Relaxed structures: SrPb2O2Cl2

In SrPb2O2Cl2, a fraction x of the Cl atoms was replaced by Br. Every composition used one cell of 14 atoms with 4 of these sites, and the atoms and the lattice relaxed.

SrPb2O2Cl2 (C2/m), relaxed in rev-vdW-DF2 (VASP):
{"group": "C2/m", "cell": {"a": 13.412, "b": 3.911, "c": 8.053, "beta": 126.33}, "sites": [["Cl", "4i", 0.0659, 0.5, 0.8177], ["O", "4i", 0.204, 0, 0.3313], ["Pb", "4i", 0.1753, 0, 0.5859], ["Sr", "2a", 0, 0, 0]]}

SrPb2O2Cl2 (C2/m), relaxed in LDA (SIESTA):
{"group": "C2/m", "cell": {"a": 12.842, "b": 3.829, "c": 7.888, "beta": 125.8}, "sites": [["Cl", "4i", 0.063, 0.5, 0.806], ["O", "4i", 0.2052, 0, 0.3287], ["Pb", "4i", 0.1668, 0, 0.579], ["Sr", "2a", 0, 0, 0]]}

Sr2Pb4O4BrCl3 (P1), relaxed in rev-vdW-DF2 (VASP):
14
Lattice="-1.977 -1.9647 -6.4573 -6.7634 1.9633 0.1557 0.0012 7.8572 0.0002" pbc="T T T"
Sr -1.974 -1.942 -6.4
Sr -1.97 1.94 -6.42
O -6.33 -0.005 -5.858
O -6.33 3.932 -5.88
Pb -5.442 1.974 -4.872
Pb -5.447 5.882 -4.87
Cl -2.6 0.009 -4.385
Cl -2.586 3.919 -4.415
Br -6.266 7.863 -2.024
Cl -6.14 3.92 -1.846
Pb -3.28 1.966 -1.434
Pb -3.247 5.891 -1.445
O -2.388 3.92 -0.437
O -2.388 7.865 -0.436

Sr2Pb4O4BrCl3 (P1), relaxed in LDA (SIESTA):
14
Lattice="-1.8431 -1.9208 -6.1644 -6.6351 1.9244 0.2464 -0.0023 7.6897 -0.0013" pbc="T T T"
Sr -1.836 -1.895 -6.095
Sr -8.466 3.822 -5.885
O -6.118 -0.004 -5.493
O -6.117 3.854 -5.527
Pb -5.19 1.939 -4.531
Pb -5.195 5.758 -4.527
Cl -2.535 0.019 -4.116
Cl -2.512 3.829 -4.147
Br -6.168 7.705 -1.914
Cl -5.924 3.834 -1.726
Pb -3.27 1.926 -1.392
Pb -3.215 5.765 -1.41
O -2.327 3.834 -0.422
O -2.33 7.703 -0.414

SrPb2O2BrCl (P-1), relaxed in rev-vdW-DF2 (VASP):
{"group": "P-1", "cell": {"a": 7.044, "b": 7.1, "c": 7.892, "alpha": 106.05, "beta": 106.29, "gamma": 99.34}, "sites": [["Br", "2i", 0.1762, 0.3352, 0.377], ["Cl", "2i", 0.1803, 0.3031, 0.8707], ["O", "2i", 0.3335, 0.9245, 0.5632], ["O", "2i", 0.3342, 0.9277, 0.0668], ["Pb", "2i", 0.4171, 0.7705, 0.7984], ["Pb", "2i", 0.4208, 0.7718, 0.297], ["Sr", "1a", 0, 0, 0], ["Sr", "1b", 0, 0, 0.5]]}

SrPb2O2BrCl (P-1), relaxed in LDA (SIESTA):
{"group": "P-1", "cell": {"a": 6.758, "b": 6.911, "c": 7.72, "alpha": 106.33, "beta": 106.4, "gamma": 97.85}, "sites": [["Br", "2i", 0.3456, 0.175, 0.3786], ["Cl", "2i", 0.3112, 0.1901, 0.8751], ["O", "2i", 0.0768, 0.6669, 0.9343], ["O", "2i", 0.0809, 0.6678, 0.439], ["Pb", "2i", 0.2393, 0.5693, 0.7035], ["Pb", "2i", 0.2411, 0.5754, 0.2016], ["Sr", "1a", 0, 0, 0], ["Sr", "1b", 0, 0, 0.5]]}

Sr2Pb4O4Br3Cl (P1), relaxed in rev-vdW-DF2 (VASP):
14
Lattice="-1.97 -1.9805 -6.6092 -6.7538 1.986 0.1618 -0.002 7.9377 -0.0042" pbc="T T T"
O -6.334 0.007 -6.033
O -6.334 3.972 -6.017
Pb -5.478 1.982 -5.022
Pb -5.472 5.968 -5.023
Br -2.524 -0.002 -4.436
Br -2.551 3.98 -4.418
Br -6.187 3.971 -2.067
Cl -6.121 7.933 -1.893
Pb -3.259 1.984 -1.432
Pb -3.283 5.956 -1.425
O -2.405 3.976 -0.431
O -2.405 7.934 -0.429
Sr -6.757 5.976 0.125
Sr -6.756 9.9 0.11

Sr2Pb4O4Br3Cl (P1), relaxed in LDA (SIESTA):
14
Lattice="-1.7691 -1.94 -6.266 -6.6206 1.9401 0.3186 0.0004 7.7616 -0.0006" pbc="T T T"
O -6.056 0.004 -5.579
O -6.054 3.878 -5.552
Pb -5.151 1.929 -4.588
Pb -5.144 5.834 -4.59
Br -2.333 -0.014 -4.114
Br -2.353 3.895 -4.086
Br -6.064 3.889 -1.897
Cl -5.911 7.751 -1.722
Pb -3.254 1.938 -1.361
Pb -3.291 5.824 -1.347
O -2.358 3.888 -0.378
O -2.357 7.754 -0.38
Sr -6.627 5.846 0.285
Sr -6.624 9.674 0.257

SrPb2O2Br2 (P-1), relaxed in r2SCAN+rVV10 (VASP):
{"group": "P-1", "cell": {"a": 3.97, "b": 7.013, "c": 7.136, "alpha": 72.75, "beta": 73.86, "gamma": 73.57}, "sites": [["Br", "2i", 0.4238, 0.8248, 0.3278], ["O", "2i", 0.2042, 0.6622, 0.9295], ["Pb", "2i", 0.177, 0.422, 0.224], ["Sr", "1a", 0, 0, 0]]}

SrPb2O2Br2 (P-1), relaxed in rev-vdW-DF2 (VASP):
{"group": "P-1", "cell": {"a": 3.988, "b": 7.04, "c": 7.212, "alpha": 71.79, "beta": 73.96, "gamma": 73.55}, "sites": [["Br", "2i", 0.426, 0.8209, 0.3273], ["O", "2i", 0.203, 0.6655, 0.9286], ["Pb", "2i", 0.1792, 0.4175, 0.2241], ["Sr", "1a", 0, 0, 0]]}

SrPb2O2Br2 (P-1), relaxed in LDA (SIESTA):
{"group": "P-1", "cell": {"a": 3.899, "b": 6.84, "c": 6.906, "alpha": 73.7, "beta": 73.61, "gamma": 73.45}, "sites": [["Br", "2i", 0.4206, 0.338, 0.8211], ["O", "2i", 0.2054, 0.9235, 0.6656], ["Pb", "2i", 0.1676, 0.2359, 0.4288], ["Sr", "1a", 0, 0, 0]]}
